Relaxed structures: R-3m NaTlO2(10-14) on P42/mnm SnO2(110)

2 cells of NaTlO2(10-14) on 2 of SnO2(110), with [20-2-1] along [001]; the film is strained by +0.1% and −3.7% in the plane and +1.9% along its normal. The learned potential PET-MAD placed the film on the substrate, for up to three pairs of terminations. DFT then relaxed up to 6 Å on each side of the interface, with the rest of the substrate held and the rest of the film rigid, and the same atoms of each slab alone.

The interface (20 Na, 88 O, 24 Sn and 20 Tl atoms), relaxed in r2SCAN+rVV10:
152
Lattice="6.4097 0 0 0 6.7203 0 0 0 57.6" pbc="T T F"
O 3.204 0 7.212
O 6.409 0 7.212
O 1.602 2.111 8.385
O 4.807 2.111 8.385
O 1.602 4.6 8.382
O 4.806 4.6 8.382
Sn 1.602 6.716 8.377
Sn 4.807 6.716 8.377
Sn 3.204 3.356 8.647
Sn 6.409 3.356 8.647
O 0.001 6.716 9.825
O 3.206 6.716 9.825
O -0.001 3.359 10.64
O 3.204 3.359 10.64
O 1.603 1.313 11.918
O 4.807 1.313 11.918
O 1.602 5.403 11.919
O 4.807 5.403 11.919
Sn 0 6.718 11.871
Sn 3.205 6.718 11.871
Sn 1.602 3.358 11.96
Sn 4.807 3.358 11.96
O 0 3.36 13.217
O 3.205 3.36 13.217
O 0 0 13.965
O 3.205 0 13.965
Sn 1.602 0 15.271
Sn 4.807 0 15.271
O 1.602 2.054 15.271
O 4.807 2.054 15.271
Sn 0 3.36 15.271
Sn 3.205 3.36 15.271
O 1.602 4.666 15.271
O 4.807 4.666 15.271
O 0 0 16.577
O 3.205 0 16.577
O 0 3.36 17.325
O 3.205 3.36 17.325
Sn 0 0 18.631
Sn 3.205 0 18.631
O 1.602 1.306 18.631
O 4.807 1.306 18.631
Sn 1.602 3.36 18.631
Sn 4.807 3.36 18.631
O 1.602 5.414 18.631
O 4.807 5.414 18.631
O 0 3.36 19.937
O 3.205 3.36 19.937
O 0 0 20.685
O 3.205 0 20.685
Sn 1.606 0.005 22.012
Sn 4.8 0.005 22.001
O 1.606 2.054 21.964
O 4.809 2.053 21.952
Sn 0.001 3.356 21.97
Sn 3.209 3.362 21.96
O 1.601 4.673 21.994
O 4.815 4.673 21.984
O 6.396 0.041 23.316
O 3.209 0.015 23.352
O 0.009 3.305 24.001
O 3.239 3.329 23.969
Sn 1.655 3.357 25.281
Sn 4.834 3.353 25.304
O 1.555 5.418 25.314
Sn 6.395 0.019 25.371
O 1.59 1.306 25.432
O 4.826 5.427 25.406
O 4.789 1.296 25.533
Sn 3.174 6.685 25.465
O 3.248 3.465 26.544
O 0.076 3.443 26.598
O 2.994 6.536 27.527
O 6.379 6.667 27.528
Na 4.615 5.011 27.903
Na 3.502 1.913 28.203
Tl 1.42 5.159 28.257
Tl 0.331 1.921 28.398
O 5.118 3.149 28.946
O 1.907 3.267 28.913
O 0.527 5.247 30.597
O 0.515 1.659 30.866
Tl 5.439 3.427 31.021
Na 2.205 0.065 31.145
Tl 5.428 0.052 31.09
Na 2.235 3.377 31.083
O 3.88 1.642 31.214
O 3.9 5.119 31.181
O 5.351 0.046 33.398
O 5.351 3.406 33.398
O 2.29 0.033 33.541
Na 0.616 1.72 33.47
Tl 3.822 1.719 33.469
O 2.29 3.393 33.541
Na 0.616 5.08 33.47
Tl 3.822 5.079 33.469
O 3.722 1.726 35.806
O 3.722 5.086 35.806
Tl 2.193 0.039 35.877
Na 5.397 0.04 35.877
O 0.661 1.713 35.948
Tl 2.193 3.399 35.877
Na 5.397 3.4 35.877
O 0.661 5.073 35.948
O 2.093 0.046 38.214
O 2.093 3.406 38.214
Tl 0.564 1.719 38.285
Na 3.768 1.72 38.285
Tl 0.564 5.079 38.285
Na 3.768 5.08 38.285
O 5.442 0.033 38.356
O 5.442 3.393 38.356
O 0.464 1.726 40.622
O 0.464 5.086 40.622
Na 2.139 0.04 40.693
Tl 5.345 0.039 40.693
Na 2.139 3.4 40.693
Tl 5.345 3.399 40.693
O 3.813 1.713 40.764
O 3.813 5.073 40.764
O 5.245 0.046 43.03
O 5.245 3.406 43.03
Na 0.51 1.72 43.101
Tl 3.716 1.719 43.1
Na 0.51 5.08 43.101
Tl 3.716 5.079 43.1
O 2.184 0.033 43.172
O 2.184 3.393 43.172
O 3.616 1.726 45.438
O 3.616 5.086 45.438
Tl 2.087 0.039 45.508
Na 5.291 0.04 45.509
Tl 2.087 3.399 45.508
Na 5.291 3.4 45.509
O 0.555 1.713 45.58
O 0.555 5.073 45.58
O 1.974 0.038 47.848
O 1.974 3.398 47.848
O 5.322 0.038 47.945
Tl 0.44 1.717 47.909
Na 3.645 1.717 47.897
O 5.322 3.398 47.945
Tl 0.44 5.077 47.909
Na 3.645 5.077 47.897
Tl 5.146 0.037 50.272
O 0.284 1.718 50.252
Tl 5.146 3.397 50.272
O 0.284 5.078 50.252
Na 2.024 0.036 50.361
O 3.723 1.715 50.383
Na 2.024 3.397 50.361
O 3.723 5.075 50.383

The strained slab of R-3m NaTlO2(10-14) alone (20 Na, 40 O and 20 Tl atoms), relaxed in r2SCAN+rVV10:
80
Lattice="6.4097 0 0 0 6.7203 0 0 0 35.84" pbc="T T F"
O 2.18 0.039 7.026
Na 3.88 1.728 7.046
O 2.18 3.399 7.027
Na 3.882 5.086 7.037
Tl 0.757 1.723 7.137
Tl 0.758 5.083 7.138
O 5.62 0.049 7.152
O 5.621 3.409 7.152
Na 2.257 0.043 9.518
Tl 5.463 0.045 9.497
O 0.579 1.724 9.451
Na 2.257 3.403 9.517
Tl 5.463 3.405 9.497
O 0.579 5.085 9.452
O 3.934 1.725 9.559
O 3.934 5.085 9.559
O 5.351 0.05 11.83
O 5.351 3.41 11.83
Na 0.616 1.724 11.901
Tl 3.822 1.723 11.901
Na 0.616 5.084 11.901
Tl 3.822 5.083 11.901
O 2.29 0.037 11.972
O 2.29 3.397 11.972
O 3.722 1.73 14.238
O 3.722 5.09 14.238
Tl 2.193 0.043 14.309
Na 5.397 0.044 14.309
Tl 2.193 3.403 14.309
Na 5.397 3.404 14.309
O 0.661 1.717 14.38
O 0.661 5.077 14.38
O 2.094 0.05 16.646
O 2.094 3.41 16.646
Tl 0.565 1.723 16.716
Na 3.768 1.724 16.717
Tl 0.565 5.083 16.716
Na 3.768 5.084 16.717
O 5.442 0.037 16.788
O 5.442 3.397 16.788
Na 2.139 0.044 19.125
Tl 5.345 0.043 19.124
O 0.465 1.73 19.054
Na 2.139 3.404 19.125
Tl 5.345 3.403 19.124
O 0.465 5.09 19.054
O 3.813 1.717 19.196
O 3.813 5.077 19.196
O 5.245 0.05 21.462
Na 0.51 1.724 21.533
Tl 3.716 1.723 21.532
O 5.245 3.41 21.462
Na 0.51 5.084 21.533
Tl 3.716 5.083 21.532
O 2.184 0.037 21.604
O 2.184 3.397 21.604
Tl 2.087 0.043 23.94
Na 5.291 0.044 23.941
O 3.617 1.73 23.87
Tl 2.087 3.403 23.94
Na 5.291 3.404 23.941
O 3.617 5.09 23.87
O 0.555 1.717 24.012
O 0.555 5.077 24.012
O 1.974 0.042 26.279
Tl 0.44 1.721 26.34
Na 3.645 1.721 26.329
O 1.974 3.402 26.279
Tl 0.44 5.082 26.34
Na 3.645 5.081 26.329
O 5.322 0.042 26.376
O 5.322 3.402 26.376
Tl 5.146 0.041 28.703
O 0.284 1.722 28.684
Tl 5.146 3.401 28.703
O 0.284 5.082 28.684
Na 2.024 0.041 28.793
O 3.723 1.719 28.815
Na 2.024 3.401 28.793
O 3.723 5.079 28.815
